Relaxed point defects in Cu2Mo3Se4 (P-1)

Each is one defect in a periodic cell, named by the atoms that it adds and removes. Nearby atoms may have rearranged, and its site needn't be the most stable one. Unless it was free, the lattice is the bulk crystal's, which may come from another functional.

One Cu vacancy (Cu11Mo18Se24), relaxed in r2SCAN:
53
Lattice="6.3115 -6.969 0.059 -5.2396 -4.5905 7.6911 2.4416 -4.509 -14.815" pbc="T T T"
Se 7.062 -9.546 -12.877
Se 1.711 -6.118 -12.181
Cu 3.821 -8.87 -11.607
Cu 4.445 -11.258 -11.086
Cu 2.667 -4.802 -10.475
Se 4.827 -7.565 -9.916
Se 5.804 -11.104 -9.174
Mo 3.572 -9.701 -9.009
Se 1.429 -8.201 -8.725
Se 2.828 -4.833 -8.12
Se 2.272 -11.72 -7.929
Mo 5.846 -8.867 -7.918
Mo -1.044 -8.794 -7.767
Mo 3.631 -7.39 -7.639
Mo 3.061 -14.272 -7.439
Mo 4.589 -10.974 -6.91
Mo 2.364 -9.506 -6.627
Se -0.953 -6.562 -6.476
Se 0.415 -3.113 -5.815
Se -0.12 -10.094 -5.663
Mo 4.633 -8.668 -5.545
Mo -2.265 -8.576 -5.391
Se 2.395 -7.262 -5.383
Se 3.388 -10.807 -4.639
Cu -0.796 -6.582 -4.123
Cu -0.224 -8.978 -3.585
Cu 3.758 -7.136 -3.462
Cu 3.165 -13.969 -3.266
Cu 4.413 -9.522 -2.956
Se 0.171 -5.268 -2.425
Se 1.123 -8.819 -1.666
Mo 5.805 -7.481 -1.681
Mo -1.102 -7.403 -1.511
Se 3.644 -5.971 -1.399
Se 3.071 -12.848 -1.194
Se 4.5 -9.499 -0.607
Mo 1.167 -6.57 -0.435
Mo -1.039 -5.085 -0.162
Mo 0.48 -1.787 0.355
Mo -0.116 -8.681 0.585
Mo 4.575 -7.279 0.692
Se 1.258 -4.345 0.85
Mo -2.34 -7.195 0.858
Se 0.685 -11.238 1.071
Se 2.093 -7.886 1.664
Mo -0.058 -6.366 1.93
Se -2.284 -4.948 2.082
Se -1.331 -8.498 2.843
Cu 0.853 -11.249 3.414
Cu -0.964 -4.815 4.019
Cu -0.342 -7.192 4.537
Se 1.833 -9.948 5.108
Se -3.651 -6.485 5.726
